Relaxed structures from a DFT study of gaseous ZnMe(CH2tBu); name: methyl(neopentyl)zinc

They can include metastable forms and fragments. An ion may have rearranged or come apart. Learned potentials proposed many of the starting structures.

The neutral form of ZnMe(CH2tBu) (6 C, 14 H and 1 Zn atoms, singlet), relaxed in ωB97X-D3(BJ):
21
pbc="F F F"
Zn -0.824 -1.797 0.166
C -2.456 -2.814 -0.131
H -3.327 -2.148 -0.253
H -2.673 -3.488 0.715
H -2.386 -3.435 -1.039
C 2 1.458 0.304
C 0.676 0.717 0.05
C -0.436 1.385 0.874
C 0.326 0.818 -1.443
C 0.81 -0.766 0.457
H 1.929 2.522 0.021
H 2.277 1.408 1.37
H 2.819 1.005 -0.278
H -0.533 2.455 0.629
H -0.23 1.301 1.954
H -1.416 0.912 0.682
H 0.257 1.868 -1.771
H 1.09 0.318 -2.061
H -0.647 0.34 -1.66
H 1.103 -0.831 1.522
H 1.642 -1.228 -0.108

The cation of ZnMe(CH2tBu) (6 C, 14 H and 1 Zn atoms, charge +1, doublet), relaxed in ωB97X-D3(BJ):
21
pbc="F F F"
Zn 1.167 -0.802 1.198
C 2.199 -0.587 2.841
H 2.636 0.421 2.831
H 2.982 -1.358 2.853
H 1.509 -0.712 3.688
C 0.456 1.253 -0.943
C -0.568 0.124 -0.753
C -1.51 0.423 0.425
C -1.41 -0.041 -2.062
C 0.099 -1.214 -0.605
H -0.055 2.201 -1.165
H 1.053 1.432 -0.027
H 1.152 1.038 -1.768
H -2.075 1.348 0.238
H -0.955 0.587 1.37
H -2.231 -0.392 0.588
H -1.933 0.913 -2.237
H -0.77 -0.253 -2.93
H -2.161 -0.838 -1.962
H 0.926 -1.467 -1.287
H -0.513 -2.075 -0.293

The neutral form of Zn(CH2tBu) (5 C, 11 H and 1 Zn atoms, doublet), relaxed in ωB97X-D3(BJ):
17
pbc="F F F"
Zn -0.785 -0.636 2.798
C -0.378 -0.064 -1.539
C -0.009 -0.001 -0.045
C 1.31 -0.757 0.175
C 0.174 1.469 0.361
C -1.132 -0.643 0.786
H -1.32 0.475 -1.734
H 0.41 0.391 -2.164
H -0.512 -1.107 -1.867
H 1.201 -1.823 -0.084
H 1.633 -0.698 1.229
H 2.12 -0.338 -0.445
H 0.946 1.961 -0.253
H -0.766 2.032 0.239
H 0.483 1.556 1.418
H -2.091 -0.118 0.629
H -1.284 -1.699 0.497

The cation of Zn(CH2tBu) (5 C, 11 H and 1 Zn atoms, charge +1, singlet), relaxed in ωB97X-D3(BJ):
17
pbc="F F F"
Zn -0.615 -0.555 2.634
C -0.395 -0.064 -1.546
C -0.005 0.002 -0.047
C 1.302 -0.765 0.183
C 0.152 1.464 0.385
C -1.15 -0.658 0.709
H -1.333 0.479 -1.739
H 0.4 0.401 -2.149
H -0.516 -1.104 -1.883
H 1.207 -1.828 -0.089
H 1.616 -0.71 1.247
H 2.124 -0.334 -0.407
H 0.937 1.967 -0.198
H -0.783 2.031 0.26
H 0.458 1.535 1.451
H -2.113 -0.127 0.667
H -1.284 -1.734 0.522

The anion of Zn(CH2tBu) (5 C, 11 H and 1 Zn atoms, charge -1, singlet), relaxed in ωB97X-D3(BJ):
17
pbc="F F F"
Zn -0.097 0.152 -3.148
C 0.676 -1.355 -0.067
C 0.02 0.031 0.051
C -1.508 -0.143 0.061
C 0.448 0.66 1.395
C 0.428 0.892 -1.157
H 0.413 -2.007 0.788
H 1.775 -1.261 -0.1
H 0.359 -1.857 -0.996
H -1.846 -0.753 0.92
H -1.85 -0.63 -0.867
H -2.008 0.839 0.122
H 0.152 0.036 2.262
H 1.543 0.793 1.426
H -0.012 1.656 1.517
H 1.53 1.044 -1.149
H -0.024 1.905 -1.059
